Relaxed structures from a DFT study of these cases:
- Fe (Im-3m)
- pseudomorphic Fe on fcc Co(110)

They can include metastable forms and reference structures, such as a clean host or a free molecule. Learned potentials proposed many of the starting structures, and made any amorphous part.

Whole layers (Co11Fe, net moment 23.5 μB), relaxed in r2SCAN+rVV10 with the first 3 atoms held:
12
Lattice="2.4772 0 0 0 3.5033 0 0 0 34.4" pbc="T T F"
Co 0 0 2
Co 1.239 1.752 3.239
Co 0 0 4.477
Co 1.239 1.752 5.708
Co 0 0 6.957
Co 1.239 1.752 8.195
Co 0 0 9.429
Co 1.239 1.752 10.665
Co 0 0 11.916
Co 1.239 1.752 13.146
Co 0 0 14.392
Fe 1.239 1.752 15.56

Whole layers (Co11Fe, net moment 20.9 μB), relaxed in PBEsol with the first 3 atoms held:
12
Lattice="2.4512 0 0 0 3.4666 0 0 0 34.0395" pbc="T T F"
Co 0 0 1.979
Co 1.226 1.733 3.205
Co 0 0 4.43
Co 1.226 1.733 5.654
Co 0 0 6.888
Co 1.226 1.733 8.114
Co 0 0 9.334
Co 1.226 1.733 10.558
Co 0 0 11.794
Co 1.226 1.733 13.017
Co 0 0 14.257
Fe 1.226 1.733 15.411

Whole layers (Co11Fe, net moment 21.1 μB), relaxed in rev-vdW-DF2 with the first 3 atoms held:
12
Lattice="2.473 0 0 0 3.4973 0 0 0 34.3412" pbc="T T F"
Co 0 0 1.997
Co 1.236 1.749 3.233
Co 0 0 4.47
Co 1.236 1.749 5.705
Co 0 0 6.949
Co 1.236 1.749 8.187
Co 0 0 9.417
Co 1.236 1.749 10.653
Co 0 0 11.899
Co 1.236 1.749 13.134
Co 0 0 14.384
Fe 1.236 1.749 15.549

Whole layers (Co11Fe, net moment 21.8 μB), relaxed in RPBE with the first 3 atoms held:
12
Lattice="2.5149 0 0 0 3.5566 0 0 0 34.9232" pbc="T T F"
Co 0 0 2.03
Co 1.257 1.778 3.288
Co 0 0 4.545
Co 1.257 1.778 5.797
Co 0 0 7.062
Co 1.257 1.778 8.32
Co 0 0 9.567
Co 1.257 1.778 10.824
Co 0 0 12.091
Co 1.257 1.778 13.343
Co 0 0 14.612
Fe 1.257 1.778 15.785

Whole layers (Co11Fe2, net moment 23.3 μB), relaxed in PBEsol with the first 3 atoms held:
13
Lattice="2.4512 0 0 0 3.4666 0 0 0 34.0395" pbc="T T F"
Co 0 0 1.979
Co 1.226 1.733 3.205
Co 0 0 4.43
Co 1.226 1.733 5.654
Co 0 0 6.887
Co 1.226 1.733 8.11
Co 0 0 9.332
Co 1.226 1.733 10.561
Co 0 0 11.786
Co 1.226 1.733 13.015
Co 0 0 14.225
Fe 1.226 1.733 15.503
Fe 0 0 16.735

Whole layers (Co11Fe2, net moment 23.5 μB), relaxed in rev-vdW-DF2 with the first 3 atoms held:
13
Lattice="2.473 0 0 0 3.4973 0 0 0 34.3412" pbc="T T F"
Co 0 0 1.997
Co 1.236 1.749 3.233
Co 0 0 4.47
Co 1.236 1.749 5.705
Co 0 0 6.949
Co 1.236 1.749 8.184
Co 0 0 9.417
Co 1.236 1.749 10.658
Co 0 0 11.894
Co 1.236 1.749 13.133
Co 0 0 14.353
Fe 1.236 1.749 15.647
Fe 0 0 16.897

Whole layers (Co11Fe2, net moment 24.5 μB), relaxed in RPBE with the first 3 atoms held:
13
Lattice="2.5149 0 0 0 3.5566 0 0 0 34.9232" pbc="T T F"
Co 0 0 2.03
Co 1.257 1.778 3.288
Co 0 0 4.545
Co 1.257 1.778 5.799
Co 0 0 7.066
Co 1.257 1.778 8.322
Co 0 0 9.573
Co 1.257 1.779 10.839
Co 0 0 12.094
Co 1.257 1.779 13.355
Co 0 0 14.588
Fe 1.257 1.779 15.917
Fe 0 0 17.189

Whole layers (Co11Fe2, net moment 26.2 μB), relaxed in r2SCAN+rVV10 with the first 3 atoms held:
13
Lattice="2.4772 0 0 0 3.5033 0 0 0 34.4" pbc="T T F"
Co 0 0 2
Co 1.239 1.752 3.239
Co 0 0 4.477
Co 1.239 1.752 5.709
Co 0 0 6.953
Co 1.239 1.752 8.192
Co 0 0 9.421
Co 1.239 1.752 10.671
Co 0 0 11.899
Co 1.239 1.752 13.145
Co 0 0 14.354
Fe 1.239 1.752 15.687
Fe 0 0 16.962

Whole layers (Co11Fe2, net moment 26.1 μB), relaxed in r2SCAN+rVV10 with the first 3 atoms held:
13
Lattice="2.4772 0 0 0 3.5033 0 0 0 34.4" pbc="T T F"
Co 0 0 2
Co 1.239 1.752 3.239
Co 0 0 4.477
Co 1.239 1.752 5.709
Co 0 0 6.953
Co 1.239 1.752 8.192
Co 0 0 9.424
Co 1.239 1.752 10.669
Co 0 0 11.899
Co 1.239 1.752 13.14
Co 0 0 14.381
Fe 1.239 1.752 15.612
Fe 1.239 0 17.136

Whole layers (Co11Fe2, net moment 26.2 μB), relaxed in r2SCAN+rVV10 with the first 3 atoms held:
13
Lattice="2.4772 0 0 0 3.5033 0 0 0 34.4" pbc="T T F"
Co 0 0 2
Co 1.239 1.752 3.239
Co 0 0 4.477
Co 1.239 1.752 5.712
Co 0 0 6.952
Co 1.239 1.752 8.192
Co 0 0 9.423
Co 1.239 1.752 10.678
Co 0 0 11.885
Co 1.239 1.752 13.169
Co 0 0 14.302
Fe 0 1.752 15.788
Fe 1.239 0 17.013

Whole layers (Co11Fe2, net moment 26.4 μB), relaxed in r2SCAN+rVV10 with the first 3 atoms held:
13
Lattice="2.4772 0 0 0 3.5033 0 0 0 34.4" pbc="T T F"
Co 0 0 2
Co 1.239 1.752 3.239
Co 0 0 4.477
Co 1.239 1.752 5.71
Co 0 0 6.947
Co 1.239 1.752 8.189
Co 0 0 9.42
Co 1.239 1.752 10.673
Co 0 0 11.874
Co 1.239 1.752 13.172
Co 0 0 14.299
Fe 0 1.752 15.778
Fe 0 0 17.329

Whole layers (Co11Fe3, net moment 28.9 μB), relaxed in r2SCAN+rVV10 with the first 3 atoms held:
14
Lattice="2.4772 0 0 0 3.5033 0 0 0 34.4" pbc="T T F"
Co 0 0 2
Co 1.239 1.752 3.239
Co 0 0 4.477
Co 1.239 1.752 5.71
Co 0.001 0 6.956
Co 1.239 1.752 8.191
Co 2.477 0 9.426
Co 1.237 1.752 10.671
Co 2.476 0 11.905
Co 1.243 1.752 13.138
Co 0.032 0 14.373
Fe 1.432 1.752 15.649
Fe 0.4 0 17.021
Fe 1.739 1.752 18.266

Whole layers (Co11Fe3, net moment 25.7 μB), relaxed in PBEsol with the first 3 atoms held:
14
Lattice="2.4512 0 0 0 3.4666 0 0 0 34.0395" pbc="T T F"
Co 0 0 1.979
Co 1.226 1.733 3.205
Co 0 0 4.43
Co 1.226 1.733 5.656
Co 2.451 0 6.889
Co 1.225 1.733 8.114
Co 2.449 0 9.335
Co 1.222 1.733 10.566
Co 2.448 0 11.794
Co 1.223 1.733 13.017
Co 2.446 0 14.236
Fe 1.274 1.733 15.482
Fe 0.205 0 16.819
Fe 1.575 1.733 18.035

Whole layers (Co11Fe3, net moment 26 μB), relaxed in rev-vdW-DF2 with the first 3 atoms held:
14
Lattice="2.473 0 0 0 3.4973 0 0 0 34.3412" pbc="T T F"
Co 0 0 1.997
Co 1.236 1.749 3.233
Co 0 0 4.47
Co 1.237 1.749 5.707
Co 0.001 0 6.951
Co 1.237 1.749 8.188
Co 0 0 9.418
Co 1.235 1.749 10.662
Co 2.471 0 11.901
Co 1.236 1.749 13.133
Co 2.47 0 14.363
Fe 1.29 1.749 15.626
Fe 0.203 0 16.987
Fe 1.574 1.749 18.224

Whole layers (Co11Fe3, net moment 27 μB), relaxed in RPBE with the first 3 atoms held:
14
Lattice="2.5149 0 0 0 3.5566 0 0 0 34.9232" pbc="T T F"
Co 0 0 2.03
Co 1.257 1.778 3.288
Co 0 0 4.545
Co 1.258 1.778 5.8
Co 0 0 7.064
Co 1.257 1.778 8.321
Co 2.513 0 9.57
Co 1.254 1.778 10.836
Co 2.51 0 12.093
Co 1.252 1.778 13.343
Co 0 0 14.591
Fe 1.342 1.778 15.881
Fe 0.246 0 17.268
Fe 1.625 1.778 18.52

Whole layers (Co11Fe3, net moment 29 μB), relaxed in r2SCAN+rVV10 with the first 3 atoms held:
14
Lattice="2.4772 0 0 0 3.5033 0 0 0 34.4" pbc="T T F"
Co 0 0 2
Co 1.239 1.752 3.239
Co 0 0 4.477
Co 1.239 1.752 5.709
Co 0 0 6.955
Co 1.239 1.752 8.191
Co 0 0 9.426
Co 1.239 1.752 10.669
Co 0 0 11.904
Co 1.239 1.752 13.139
Co 0 0.001 14.374
Fe 1.239 1.752 15.653
Fe 0 0.001 17.062
Fe 1.239 1.753 18.303

Whole layers (Co11Fe3, net moment 28.8 μB), relaxed in r2SCAN+rVV10 with the first 3 atoms held:
14
Lattice="2.4772 0 0 0 3.5033 0 0 0 34.4" pbc="T T F"
Co 0 0 2
Co 1.239 1.752 3.239
Co 0 0 4.477
Co 1.239 1.752 5.71
Co 0 0 6.954
Co 1.239 1.752 8.191
Co 0 0.001 9.425
Co 1.239 1.753 10.671
Co 0 0.001 11.9
Co 1.239 1.753 13.142
Co 0 0.002 14.363
Fe 1.239 1.754 15.691
Fe 0 0.002 16.976
Fe 0 1.754 18.479

Whole layers (Co11Fe3, net moment 29.1 μB), relaxed in r2SCAN+rVV10 with the first 3 atoms held:
14
Lattice="2.4772 0 0 0 3.5033 0 0 0 34.4" pbc="T T F"
Co 0 0 2
Co 1.239 1.752 3.239
Co 0 0 4.477
Co 1.239 1.752 5.71
Co 0 0.001 6.956
Co 1.239 1.752 8.192
Co 0 0.001 9.428
Co 1.239 1.753 10.67
Co 0 0.002 11.908
Co 1.239 1.753 13.138
Co 0 0.002 14.395
Fe 1.239 1.754 15.606
Fe 1.239 0.003 17.166
Fe 0 1.755 18.372

Whole layers (Co11Fe3, net moment 29.2 μB), relaxed in r2SCAN+rVV10 with the first 3 atoms held:
14
Lattice="2.4772 0 0 0 3.5033 0 0 0 34.4" pbc="T T F"
Co 0 0 2
Co 1.239 1.752 3.239
Co 0 0 4.477
Co 1.239 1.752 5.71
Co 0 0 6.957
Co 1.239 1.752 8.193
Co 0 0 9.43
Co 1.239 1.752 10.671
Co 0 0 11.911
Co 1.239 1.752 13.14
Co 0 0 14.396
Fe 1.239 1.752 15.607
Fe 1.239 0 17.16
Fe 1.239 1.752 18.686

Whole layers (Co11Fe3, net moment 29.1 μB), relaxed in r2SCAN+rVV10 with the first 3 atoms held:
14
Lattice="2.4772 0 0 0 3.5033 0 0 0 34.4" pbc="T T F"
Co 0 0 2
Co 1.239 1.752 3.239
Co 0 0 4.477
Co 1.239 1.752 5.712
Co 0 0 6.954
Co 1.239 1.752 8.191
Co 0 0 9.428
Co 1.239 1.752 10.679
Co 0 0 11.89
Co 1.239 1.752 13.163
Co 0 0 14.319
Fe 0 1.752 15.76
Fe 1.239 0 17.105
Fe 0 1.752 18.411

Whole layers (Co11Fe3, net moment 29 μB), relaxed in r2SCAN+rVV10 with the first 3 atoms held:
14
Lattice="2.4772 0 0 0 3.5033 0 0 0 34.4" pbc="T T F"
Co 0 0 2
Co 1.239 1.752 3.239
Co 0 0 4.477
Co 1.239 1.752 5.711
Co 0 0 6.952
Co 1.239 1.752 8.19
Co 0 0 9.426
Co 1.239 1.752 10.678
Co 0 0 11.886
Co 1.239 1.751 13.162
Co 0 0 14.313
Fe 0 1.751 15.773
Fe 1.239 0 16.994
Fe 1.239 1.751 18.511

Whole layers (Co11Fe3, net moment 29.2 μB), relaxed in r2SCAN+rVV10 with the first 3 atoms held:
14
Lattice="2.4772 0 0 0 3.5033 0 0 0 34.4" pbc="T T F"
Co 0 0 2
Co 1.239 1.752 3.239
Co 0 0 4.477
Co 1.239 1.752 5.711
Co 0 0.001 6.951
Co 1.239 1.752 8.192
Co 0 0.001 9.428
Co 1.239 1.753 10.677
Co 0 0.001 11.888
Co 1.239 1.753 13.181
Co 0 0.002 14.309
Fe 0 1.754 15.781
Fe 0 0.002 17.361
Fe 1.239 1.754 18.536

Whole layers (Co11Fe3, net moment 29.3 μB), relaxed in r2SCAN+rVV10 with the first 3 atoms held:
14
Lattice="2.4772 0 0 0 3.5033 0 0 0 34.4" pbc="T T F"
Co 0 0 2
Co 1.239 1.752 3.239
Co 0 0 4.477
Co 1.239 1.752 5.71
Co 0 0 6.951
Co 1.239 1.752 8.19
Co 0 0 9.425
Co 1.239 1.752 10.675
Co 0 0 11.888
Co 1.239 1.752 13.171
Co 0 0 14.303
Fe 0 1.752 15.756
Fe 0 0 17.344
Fe 0 1.752 18.887

Whole layers (Co11Fe, net moment 23.1 μB), relaxed in r2SCAN+rVV10 with the first 3 atoms held:
12
Lattice="2.4772 0 0 0 3.5033 0 0 0 34.4" pbc="T T F"
Co 0 0 2
Co 1.239 1.752 3.239
Co 0 0 4.477
Co 1.239 1.752 5.709
Co 0 0 6.948
Co 1.239 1.752 8.189
Co 0 0 9.429
Co 1.239 1.752 10.655
Co 0 0 11.898
Co 1.239 1.752 13.132
Fe 0 0 14.458
Co 1.239 1.752 15.596

Whole layers (Co11Fe, net moment 20.7 μB), relaxed in PBEsol with the first 3 atoms held:
12
Lattice="2.4512 0 0 0 3.4666 0 0 0 34.0395" pbc="T T F"
Co 0 0 1.979
Co 1.226 1.733 3.205
Co 0 0 4.43
Co 1.227 1.733 5.656
Co 0.003 0 6.887
Co 1.23 1.733 8.114
Co 0.006 0 9.341
Co 1.233 1.733 10.562
Co 0.009 0 11.793
Co 1.236 1.733 13.018
Fe 0.012 0 14.309
Co 1.239 1.733 15.433

Whole layers (Co11Fe, net moment 20.9 μB), relaxed in rev-vdW-DF2 with the first 3 atoms held:
12
Lattice="2.473 0 0 0 3.4973 0 0 0 34.3412" pbc="T T F"
Co 0 0 1.997
Co 1.236 1.749 3.233
Co 0 0 4.47
Co 1.238 1.749 5.707
Co 0.002 0 6.949
Co 1.24 1.749 8.187
Co 0.004 0 9.425
Co 1.241 1.749 10.657
Co 0.005 0 11.898
Co 1.242 1.749 13.135
Fe 0.004 0 14.439
Co 1.244 1.749 15.579

Whole layers (Co11Fe, net moment 21.6 μB), relaxed in RPBE with the first 3 atoms held:
12
Lattice="2.5149 0 0 0 3.5566 0 0 0 34.9232" pbc="T T F"
Co 0 0 2.03
Co 1.257 1.778 3.288
Co 0 0 4.545
Co 1.258 1.778 5.8
Co 0 0 7.062
Co 1.258 1.778 8.321
Co 0.001 0 9.578
Co 1.259 1.778 10.829
Co 0.001 0 12.088
Co 1.258 1.778 13.345
Fe 2.514 0 14.671
Co 1.26 1.778 15.823

Whole layers (Co11Fe, net moment 23.1 μB), relaxed in r2SCAN+rVV10 with the first 3 atoms held:
12
Lattice="2.4772 0 0 0 3.5033 0 0 0 34.4" pbc="T T F"
Co 0 0 2
Co 1.239 1.752 3.239
Co 0 0 4.477
Co 1.239 1.752 5.71
Co 0.002 0 6.95
Co 1.241 1.752 8.188
Co 0.002 0 9.429
Co 1.239 1.752 10.658
Co 2.466 0 11.903
Co 1.219 1.752 13.124
Fe 2.458 0 14.444
Co 1.448 1.752 15.615
